Relaxed surfaces of Ga2OF4 (P-1)

Miller indices refer to the conventional cell with roughly a = 6.7 Å, b = 4.8 Å, c = 5.4 Å, alpha = 90.0°, beta = 103.1°, gamma = 69.1°. A slab's termination, or an adsorbate's site, needn't be the most stable one. Unless it was free, the lattice is the bulk crystal's, which may come from another functional.

A (011) slab (24 F, 12 Ga and 6 O atoms), relaxed in r2SCAN+rVV10:
42
Lattice="6.519 0 0 2.6315 6.37 0 0 0 25.029" pbc="T T F"
F 4.164 5.764 6.722
F 6.078 3.836 7.825
F 3.541 3.5 8.103
Ga 4.686 5.093 8.246
F 1.527 1.947 8.429
Ga 3.385 1.787 8.772
O 6.025 6.288 8.81
O 5.267 1.522 8.932
Ga 6.574 2.772 9.311
F 3.168 5.825 9.269
Ga 7.83 6.082 9.35
F 7.757 4.247 9.709
F 5.186 4.043 10.203
F 3.077 2.173 10.578
F 7.022 1.952 10.963
F 4.987 0.064 11.283
F 5.1 6.264 11.778
F 3.106 4.58 11.88
Ga 3.521 1.394 12.211
Ga 4.985 4.395 12.166
O 4.882 2.541 12.538
O 6.833 4.163 12.491
Ga 8.194 5.311 12.818
Ga 6.73 2.309 12.863
F 2.091 2.124 13.149
F 6.616 0.44 13.251
F 4.097 0.271 13.746
F 4.693 4.753 14.066
F 2.119 4.531 14.451
F 6.53 2.661 14.826
F 3.958 2.457 15.32
Ga 3.885 0.622 15.679
Ga 5.141 3.933 15.718
F 2.028 0.879 15.76
O 6.449 5.182 16.097
O 5.69 0.416 16.219
Ga 8.33 4.917 16.257
F 3.67 4.757 16.6
Ga 7.03 1.611 16.783
F 1.655 3.204 16.926
F 5.638 2.868 17.204
F 1.033 0.94 18.307

A (011) slab (24 F, 12 Ga and 6 O atoms), relaxed in r2SCAN+rVV10 with the first 14 atoms held:
42
Lattice="6.519 0 0 2.6315 6.37 0 0 0 24.1873" pbc="T T F"
F 7.059 1.921 10.526
F 4.969 0.056 10.869
F 5.076 6.242 11.36
F 3.082 4.568 11.521
Ga 3.553 1.364 11.728
Ga 4.96 4.4 11.807
O 4.897 2.54 12.097
O 6.818 4.164 12.091
Ga 6.755 2.304 12.381
Ga 8.163 5.341 12.459
F 2.115 2.136 12.666
F 6.639 0.462 12.828
F 4.115 0.278 13.318
F 4.656 4.783 13.661
F 8.494 5.524 6.747
F 6.013 3.78 7.422
F 3.563 3.533 7.708
F 1.583 1.92 7.898
O 5.989 6.269 8.149
Ga 4.728 4.952 8.226
Ga 3.441 1.749 8.338
Ga 7.92 5.936 8.362
O 5.29 1.46 8.476
Ga 6.656 2.658 8.848
F 3.3 5.851 8.963
F 7.718 4.231 9.209
F 5.18 3.999 9.807
F 3.064 2.16 10.096
F 2.133 4.544 14.092
F 6.535 2.705 14.38
F 3.997 2.474 14.979
F 1.896 0.853 15.224
Ga 5.059 4.046 15.339
O 6.425 5.244 15.712
Ga 3.795 0.768 15.825
Ga 8.275 4.956 15.849
O 5.726 0.436 16.038
Ga 6.987 1.753 15.961
F 3.614 4.784 16.289
F 1.634 3.171 16.479
F 5.702 2.924 16.765
F 3.221 1.18 17.44

A (010) slab (24 F, 12 Ga and 6 O atoms), relaxed in r2SCAN+rVV10:
42
Lattice="5.2805 0 0 -1.316 6.3848 0 0 0 27.2161" pbc="T T F"
F 3.759 2.465 6.056
F -0.979 6.218 7.634
Ga 3.971 2.955 7.683
F 0.373 3.566 8.052
O 2.916 4.074 8.595
F 3.95 1.453 8.769
Ga 3.031 5.952 8.809
F 1.459 1.865 9.674
Ga 1.403 3.785 9.672
O 1.416 5.692 9.731
F -1.16 5.95 10.479
F -0.212 3.572 10.681
Ga 1.905 0.492 10.852
F 2.478 3.7 11.29
F 3.476 1.271 11.49
Ga 4.042 4.453 11.987
F 0.865 1.388 12.174
F 0.506 5.398 12.374
Ga 4.512 1.163 13.109
O 3.19 5.654 13.056
F 4.421 3.07 13.199
F 1.736 3.505 14.017
Ga 1.645 5.412 14.107
O 2.967 0.92 14.161
F 0.371 1.177 14.843
F 0.012 5.187 15.042
Ga 2.115 2.122 15.229
F 2.681 5.303 15.726
F 3.679 2.874 15.926
Ga -1.028 6.083 16.364
F 1.088 3.003 16.535
F 2.037 0.625 16.737
O 4.741 0.883 17.485
Ga -0.526 2.789 17.544
F -0.583 4.71 17.542
Ga 3.126 0.623 18.407
F 2.207 5.121 18.447
O 3.241 2.5 18.621
F 0.504 3.008 19.164
Ga 2.186 3.62 19.533
F 1.856 0.356 19.582
F 2.398 4.11 21.16
